Relaxed point defects in Pt3In2 (Pnma)

Each is one defect in a periodic cell, named by the atoms that it adds and removes. Nearby atoms may have rearranged, and its site needn't be the most stable one. Unless it was free, the lattice is the bulk crystal's, which may come from another functional.

One Pt vacancy (In32Pt47), relaxed in r2SCAN:
79
Lattice="0 5.6206 -8.7348 0 0 -17.4696 -15.0346 0 -34.9393" pbc="T T T"
In -13.926 4.211 -54.677
Pt -12.567 4.225 -52.35
Pt -11.231 5.608 -50.161
In -13.563 4.179 -49.903
In -12.337 1.405 -48.109
Pt -15.002 0.027 -48.025
Pt -15.002 2.783 -48.025
In -13.926 4.22 -45.942
Pt -13.845 1.405 -45.816
Pt -11.334 2.806 -45.847
In -9.911 4.171 -43.906
Pt -12.567 4.206 -43.615
In -12.491 1.405 -43.435
Pt -8.702 4.227 -41.461
Pt -11.231 2.822 -41.426
Pt -11.21 5.615 -41.381
In -13.563 4.252 -41.168
In -12.648 1.405 -39.514
Pt -10.008 1.405 -39.255
Pt -7.554 5.614 -39.292
In -10.08 4.245 -39.089
Pt -13.853 1.405 -37.07
Pt -11.333 0.01 -37.041
Pt -11.333 2.801 -37.041
In -6.418 4.205 -37.03
In -8.988 1.405 -36.82
In -9.911 4.26 -35.171
Pt -7.556 0.017 -34.907
Pt -7.556 2.793 -34.907
In -12.471 1.405 -34.68
In -6.073 4.225 -33.061
Pt -3.722 5.607 -32.844
In -8.762 1.405 -32.655
Pt -8.702 4.204 -32.726
Pt -11.21 2.816 -32.646
In -4.964 1.405 -30.795
Pt -7.554 2.817 -30.557
Pt -5.004 4.235 -30.628
In -10.08 4.186 -30.354
In -9.044 1.405 -28.591
Pt -3.821 2.798 -28.469
Pt -11.334 0.004 -28.377
Pt -6.387 1.405 -28.427
In -6.418 4.226 -28.295
In -2.563 4.216 -26.437
Pt -7.541 0.024 -26.238
Pt -7.541 2.786 -26.238
In -5.141 1.405 -26.018
In -6.073 4.205 -24.326
In -8.647 1.405 -24.122
Pt -3.722 2.824 -24.109
Pt -1.169 4.221 -24.056
Pt -3.718 5.607 -24.083
In -4.969 1.405 -22.076
Pt -5.004 4.196 -21.893
Pt -7.519 0.002 -21.838
Pt -7.519 2.808 -21.838
In -2.361 4.232 -21.615
In -1.461 1.405 -19.934
Pt -3.816 0.009 -19.723
Pt -6.346 1.405 -19.681
Pt -3.816 2.801 -19.723
In -2.563 4.215 -17.702
Pt -0.003 0.001 -17.47
Pt -2.516 1.405 -17.508
Pt -0.003 2.809 -17.47
Pt -0.012 5.619 -17.47
In -5.163 1.405 -17.234
Pt -3.718 2.823 -15.349
Pt -1.169 4.21 -15.321
In -1.105 1.405 -15.199
In -2.361 4.199 -12.881
In -1.457 1.405 -11.19
Pt -3.821 0.013 -10.999
Pt -2.5 1.405 -8.774
Pt -0.012 2.812 -8.735
In -1.114 1.405 -6.464
Pt 0.001 0.001 -4.365
Pt 0.001 2.809 -4.365
